Relaxed structures from a DFT study of SiMe3(NMe2) adsorbed on bare InP(110)

They can include metastable forms and reference structures, such as a clean host or a free molecule. Learned potentials proposed many of the starting structures, and made any amorphous part.

A slab (C5H15In30NP30Si), relaxed in r2SCAN+rVV10 with the first 24 atoms held:
82
Lattice="12.4857 0 0 0 11.7716 0 0 0 30" pbc="T T F"
P 2.082 1.655 5
P 6.243 1.657 5.001
P 10.404 1.655 5
P 2.081 7.543 5.002
P 6.243 7.545 5.001
P 10.405 7.543 5.002
In 0 0.414 5.651
In 4.163 0.413 5.651
In 8.323 0.413 5.651
In 0 6.3 5.651
In 4.162 6.301 5.651
In 8.323 6.301 5.651
In 2.083 2.927 7.23
In 6.243 2.928 7.231
In 10.403 2.927 7.23
In 2.08 8.813 7.234
In 6.243 8.815 7.232
In 10.406 8.813 7.234
P 0 4.403 7.308
P 4.162 4.407 7.311
P 8.323 4.407 7.311
P 0 10.293 7.313
P 4.161 10.292 7.313
P 8.325 10.292 7.313
P 2.086 1.477 9.369
P 6.235 1.477 9.366
P 10.4 1.481 9.376
In 0.008 5.915 9.372
In 4.161 5.918 9.372
In 8.329 5.924 9.372
P 2.087 7.422 9.407
P 6.24 7.417 9.402
P 10.412 7.413 9.395
In 0.001 11.764 9.399
In 8.317 11.761 9.399
In 4.159 11.738 9.45
P 0.003 4.372 11.401
P 4.162 4.379 11.405
P 8.331 4.399 11.409
In 2.093 2.899 11.503
In 6.248 2.924 11.481
In 10.405 2.922 11.505
P 0.01 10.286 11.496
P 8.31 10.291 11.501
In 2.111 8.824 11.59
In 6.205 8.827 11.573
In 10.401 8.821 11.563
P 4.162 10.363 11.62
In 0.013 0.443 13.117
In 8.34 0.466 13.105
In 4.143 6.226 13.091
In 12.435 6.226 13.074
In 8.321 6.255 13.09
In 4.208 0.406 13.481
P 6.316 1.783 13.734
P 2.06 1.729 13.755
P 10.424 1.689 13.763
P 2.037 7.417 13.75
P 6.227 7.455 13.76
P 10.39 7.499 13.772
H 4.07 9.253 14.601
H 6.206 10.272 14.864
H 2.59 10.056 15.142
C 3.622 9.832 15.409
N 4.39 11.08 15.601
C 5.819 10.735 15.776
H 6.399 11.634 15.991
H 3.854 2.536 16.071
H 1.45 0.49 16.204
H 3.626 9.201 16.306
H 5.949 10.013 16.588
H 5.428 2.104 16.742
C 4.35 2.017 16.893
Si 3.785 0.254 17.03
C 1.932 0.115 17.108
H 1.6 10.862 17.288
H 4.098 2.538 17.82
H 1.576 0.727 17.942
H 4.32 10.167 18.614
C 4.507 11.242 18.567
H 5.583 11.403 18.657
H 4.034 11.69 19.444

A slab (C5H15In30NP30Si), relaxed in r2SCAN+rVV10 with the first 24 atoms held:
82
Lattice="12.4857 0 0 0 11.7716 0 0 0 30" pbc="T T F"
P 2.082 1.655 5
P 6.243 1.657 5.001
P 10.404 1.655 5
P 2.081 7.543 5.002
P 6.243 7.545 5.001
P 10.405 7.543 5.002
In 0 0.414 5.651
In 4.163 0.413 5.651
In 8.323 0.413 5.651
In 0 6.3 5.651
In 4.162 6.301 5.651
In 8.323 6.301 5.651
In 2.083 2.927 7.23
In 6.243 2.928 7.231
In 10.403 2.927 7.23
In 2.08 8.813 7.234
In 6.243 8.815 7.232
In 10.406 8.813 7.234
P 0 4.403 7.308
P 4.162 4.407 7.311
P 8.323 4.407 7.311
P 0 10.293 7.313
P 4.161 10.292 7.313
P 8.325 10.292 7.313
P 2.09 1.477 9.366
P 6.24 1.476 9.369
P 10.41 1.481 9.376
In 4.164 5.918 9.372
In 8.317 5.919 9.375
In 12.481 5.92 9.369
P 2.083 7.415 9.403
P 6.236 7.423 9.406
P 10.4 7.413 9.395
In 0.008 11.762 9.399
In 8.324 11.763 9.399
In 4.165 11.738 9.45
P 4.163 4.379 11.404
P 8.323 4.372 11.401
P 12.481 4.398 11.408
In 2.077 2.923 11.481
In 6.233 2.9 11.502
In 10.407 2.921 11.505
P 0.016 10.291 11.501
P 8.316 10.286 11.497
In 2.121 8.827 11.573
In 6.214 8.824 11.59
In 10.412 8.821 11.564
P 4.163 10.363 11.62
In 8.312 0.443 13.117
In 12.472 0.466 13.105
In 4.184 6.225 13.09
In 8.379 6.225 13.074
In 0.006 6.254 13.089
In 4.12 0.407 13.48
P 2.011 1.783 13.735
P 6.29 7.415 13.749
P 6.266 1.731 13.755
P 10.388 1.688 13.763
P 2.1 7.454 13.76
P 10.423 7.498 13.772
H 4.28 9.257 14.589
H 2.138 10.264 14.852
H 5.755 10.067 15.135
C 4.724 9.835 15.4
N 3.948 11.078 15.597
C 2.521 10.723 15.768
H 1.936 11.616 15.989
H 4.434 2.533 16.086
H 6.875 0.526 16.208
H 4.724 9.2 16.295
H 2.394 9.994 16.575
H 2.873 2.074 16.767
C 3.952 2.002 16.909
Si 4.544 0.247 17.033
C 6.399 0.135 17.109
H 6.747 10.886 17.28
H 4.205 2.522 17.837
H 6.746 0.746 17.947
H 4.044 10.14 18.606
C 3.837 11.212 18.565
H 2.759 11.353 18.657
H 4.303 11.664 19.444

A slab (C5H15In30NP30Si), relaxed in r2SCAN+rVV10 with the first 24 atoms held:
82
Lattice="12.4857 0 0 0 11.7716 0 0 0 30" pbc="T T F"
P 2.082 1.655 5
P 6.243 1.657 5.001
P 10.404 1.655 5
P 2.081 7.543 5.002
P 6.243 7.545 5.001
P 10.405 7.543 5.002
In 0 0.414 5.651
In 4.163 0.413 5.651
In 8.323 0.413 5.651
In 0 6.3 5.651
In 4.162 6.301 5.651
In 8.323 6.301 5.651
In 2.083 2.927 7.23
In 6.243 2.928 7.231
In 10.403 2.927 7.23
In 2.08 8.813 7.234
In 6.243 8.815 7.232
In 10.406 8.813 7.234
P 0 4.403 7.308
P 4.162 4.407 7.311
P 8.323 4.407 7.311
P 0 10.293 7.313
P 4.161 10.292 7.313
P 8.325 10.292 7.313
In 4.163 0.008 9.396
In 8.322 0.007 9.394
In 12.484 0.012 9.392
P 2.082 1.504 9.382
P 6.244 1.507 9.391
P 10.401 1.507 9.391
In 4.167 5.899 9.386
In 8.323 5.895 9.392
In 12.479 5.897 9.382
P 2.08 7.39 9.386
P 6.245 7.399 9.394
P 10.402 7.398 9.393
P 12.479 4.396 11.448
In 2.079 2.924 11.532
P 4.166 4.397 11.453
P 8.324 4.404 11.47
In 2.076 8.82 11.532
In 10.411 8.823 11.548
P 0.001 10.304 11.471
P 4.158 10.296 11.476
P 8.323 10.293 11.479
In 6.245 2.918 11.554
In 10.402 2.915 11.555
In 6.238 8.819 11.553
In 8.324 0.417 13.142
In 4.175 6.283 13.11
In 8.325 6.3 13.126
In 12.474 6.282 13.103
In 0.007 0.385 13.192
In 4.158 0.383 13.187
P 2.08 7.509 13.742
P 2.083 1.685 13.752
P 6.243 1.656 13.787
P 10.405 1.656 13.791
P 6.241 7.537 13.785
P 10.41 7.54 13.779
H 3.226 10.202 14.861
H 0.248 10.6 14.951
H 3.859 11.666 15.717
H 0.46 9.068 15.795
H 4.694 10.096 15.849
C 3.718 10.58 15.765
C 0.162 10.103 15.96
H 11.582 10.133 16.212
H 0.544 0.97 16.335
H 2.241 7.826 16.703
N 0.964 10.752 16.949
C 0.5 0.326 17.228
Si 2.595 10.226 17.247
H 11.944 0.305 17.566
C 2.595 8.392 17.567
H 3.611 8.051 17.78
H 1.101 0.792 18.007
H 1.966 8.143 18.425
H 3.397 0.452 18.508
C 3.26 11.161 18.716
H 4.237 10.756 18.99
H 2.606 11.065 19.585
